Relaxed structures: Pbcm CaNb2O4(010) on C2/m MnPS3(001)

2 cells of CaNb2O4(010) on 2 of MnPS3(001), with [001] along [100]; the film is strained by +3.4% and +3.4% in the plane and −1.1% along its normal. The learned potential PET-MAD placed the film on the substrate, for up to three pairs of terminations. DFT then relaxed up to 6 Å on each side of the interface, with the rest of the substrate held and the rest of the film rigid, and the same atoms of each slab alone.

The strained slab of Pbcm CaNb2O4(010) alone (16 Ca, 32 Nb and 64 O atoms), relaxed in r2SCAN+rVV10:
112
Lattice="6.0274 0 0 0 10.4383 0 0 0 35.84" pbc="T T F"
Ca 3.559 2.478 6.468
Ca 3.559 7.697 6.468
O 3.56 0.771 7.832
O 2.075 3.33 7.844
O 5.044 3.329 7.843
O 3.56 5.991 7.832
O 2.075 8.549 7.844
O 5.044 8.548 7.843
O 0.546 0.757 7.919
O 0.546 5.976 7.919
Nb 2.04 1.595 9.135
Nb 5.08 1.595 9.135
Nb 0.546 4.249 9.095
Nb 3.56 4.232 9.087
Nb 2.04 6.814 9.135
Nb 5.08 6.814 9.135
Nb 0.546 9.469 9.095
Nb 3.56 9.451 9.087
O 0.546 0.749 10.403
O 3.56 0.708 10.361
O 2.065 3.376 10.419
O 5.055 3.376 10.419
O 3.56 5.927 10.361
O 0.546 5.968 10.403
O 2.065 8.595 10.419
O 5.055 8.595 10.419
Ca 0.547 2.429 11.986
Ca 0.547 7.649 11.986
Ca 3.561 4.413 12.101
Ca 3.561 9.633 12.101
O 3.565 0.846 13.687
O 0.569 0.891 13.735
O 2.036 3.458 13.668
O 5.104 3.46 13.663
O 0.569 6.11 13.735
O 3.565 6.065 13.687
O 2.036 8.677 13.668
O 5.104 8.679 13.663
Nb 3.576 2.584 14.93
Nb 3.576 7.803 14.93
Nb 2.064 0.006 14.984
Nb 5.079 0.005 14.977
Nb 0.562 2.585 15.031
Nb 2.064 5.225 14.984
Nb 5.079 5.225 14.977
Nb 0.562 7.804 15.031
O 3.582 0.891 16.226
O 3.582 6.11 16.226
O 0.551 0.845 16.274
O 2.09 3.462 16.299
O 5.052 3.456 16.294
O 0.551 6.064 16.274
O 2.09 8.681 16.299
O 5.052 8.675 16.294
Ca 0.549 4.412 17.861
Ca 0.549 9.631 17.861
Ca 3.563 2.427 17.976
Ca 3.563 7.646 17.976
O 2.023 3.377 19.543
O 5.091 3.38 19.547
O 2.023 8.596 19.543
O 5.091 8.6 19.547
O 0.529 0.732 19.613
O 3.56 0.777 19.566
O 0.529 5.951 19.613
O 3.56 5.996 19.566
Nb 3.551 4.258 20.807
Nb 3.551 9.477 20.807
Nb 2.048 1.616 20.855
Nb 5.062 1.615 20.861
Nb 0.537 4.258 20.909
Nb 2.048 6.835 20.855
Nb 5.062 6.834 20.861
Nb 0.537 9.477 20.909
O 3.547 0.731 22.105
O 3.547 5.95 22.105
O 0.547 0.777 22.151
O 2.076 3.385 22.171
O 5.037 3.378 22.175
O 0.547 5.997 22.151
O 2.076 8.605 22.171
O 5.037 8.598 22.175
Ca 0.547 2.429 23.74
Ca 0.547 7.649 23.74
Ca 3.561 4.413 23.855
Ca 3.561 9.633 23.855
O 3.567 0.887 25.423
O 2.047 3.458 25.413
O 5.082 3.457 25.413
O 3.567 6.106 25.423
O 2.047 8.677 25.413
O 5.082 8.676 25.413
O 0.552 0.9 25.461
O 0.552 6.119 25.461
Nb 2.073 0.025 26.701
Nb 5.06 0.024 26.702
Nb 3.565 2.581 26.737
Nb 2.073 5.244 26.701
Nb 5.06 5.243 26.702
Nb 3.565 7.8 26.737
Nb 0.552 2.599 26.753
Nb 0.552 7.818 26.753
O 3.567 0.856 27.928
O 3.567 6.075 27.928
O 0.552 0.882 28.026
O 2.064 3.487 28.005
O 5.069 3.489 28.005
O 0.552 6.101 28.026
O 2.064 8.707 28.005
O 5.069 8.708 28.005
Ca 0.557 4.355 29.319
Ca 0.557 9.575 29.319

The strained slab of Pbcm CaNb2O4(010) alone (16 Ca, 32 Nb and 64 O atoms), relaxed in r2SCAN+rVV10:
112
Lattice="6.0274 0 0 0 10.4383 0 0 0 38.4" pbc="T T F"
Ca 0.549 2.621 7.656
Ca 0.549 7.84 7.656
O 1.97 1.781 9.149
O 5.154 1.781 9.149
O 0.548 4.289 9.142
O 3.561 4.353 9.147
O 1.97 7 9.149
O 5.154 7 9.149
O 0.548 9.508 9.142
O 3.561 9.572 9.147
Nb 3.562 2.628 10.331
Nb 3.562 7.848 10.331
Nb 2.074 5.208 10.371
Nb 5.049 5.207 10.371
Nb 2.074 10.427 10.371
Nb 5.049 10.427 10.371
Nb 0.548 2.637 10.513
Nb 0.548 7.856 10.513
O 3.562 4.307 11.627
O 3.562 9.527 11.627
O 2.1 1.743 11.715
O 5.022 1.743 11.715
O 0.548 4.408 11.672
O 2.1 6.962 11.715
O 5.022 6.962 11.715
O 0.548 9.627 11.672
Ca 0.545 0.795 13.265
Ca 0.545 6.015 13.265
Ca 3.558 2.78 13.381
Ca 3.558 7.999 13.381
O 2.016 1.826 14.943
O 5.084 1.824 14.948
O 2.016 7.045 14.943
O 5.084 7.043 14.948
O 3.555 4.431 14.967
O 0.524 4.476 15.015
O 3.555 9.65 14.967
O 0.524 9.695 15.015
Nb 3.544 0.95 16.21
Nb 3.544 6.169 16.21
Nb 0.531 0.951 16.311
Nb 2.041 3.591 16.257
Nb 5.055 3.591 16.264
Nb 0.531 6.17 16.311
Nb 2.041 8.81 16.257
Nb 5.055 8.81 16.264
O 3.538 4.476 17.505
O 3.538 9.696 17.505
O 2.068 1.822 17.574
O 5.03 1.828 17.579
O 0.541 4.43 17.554
O 2.068 7.041 17.574
O 5.03 7.047 17.579
O 0.541 9.649 17.554
Ca 0.543 2.778 19.141
Ca 0.543 7.997 19.141
Ca 3.557 0.793 19.256
Ca 3.557 6.012 19.256
O 2.029 1.746 20.827
O 5.097 1.743 20.823
O 3.559 4.362 20.845
O 2.029 6.966 20.827
O 5.097 6.962 20.823
O 3.559 9.581 20.845
O 0.563 4.317 20.893
O 0.563 9.536 20.893
Nb 3.569 2.624 22.086
Nb 2.058 5.2 22.141
Nb 5.072 5.202 22.135
Nb 3.569 7.843 22.086
Nb 2.058 10.42 22.141
Nb 5.072 10.421 22.135
Nb 0.555 2.624 22.189
Nb 0.555 7.843 22.189
O 3.573 4.316 23.384
O 0.545 4.363 23.431
O 3.573 9.535 23.384
O 0.545 9.582 23.431
O 2.083 1.745 23.455
O 5.044 1.751 23.451
O 2.083 6.964 23.455
O 5.044 6.971 23.451
Ca 0.545 0.795 25.019
Ca 0.545 6.015 25.019
Ca 3.558 2.78 25.135
Ca 3.558 7.999 25.135
O 2.003 1.837 26.676
O 5.108 1.837 26.676
O 3.555 4.395 26.722
O 2.003 7.057 26.676
O 5.108 7.056 26.676
O 3.555 9.614 26.722
O 0.542 4.481 26.777
O 0.542 9.7 26.777
Nb 3.554 0.94 27.888
Nb 3.554 6.16 27.888
Nb 2.028 3.588 28.031
Nb 5.081 3.585 28.032
Nb 2.028 8.807 28.031
Nb 5.081 8.804 28.032
Nb 0.541 0.953 28.072
Nb 0.541 6.172 28.072
O 2.114 1.802 29.258
O 4.993 1.798 29.259
O 0.542 4.453 29.272
O 3.553 4.491 29.267
O 2.114 7.021 29.258
O 4.993 7.018 29.259
O 0.542 9.672 29.272
O 3.553 9.71 29.267
Ca 3.547 0.952 30.724
Ca 3.547 6.171 30.724
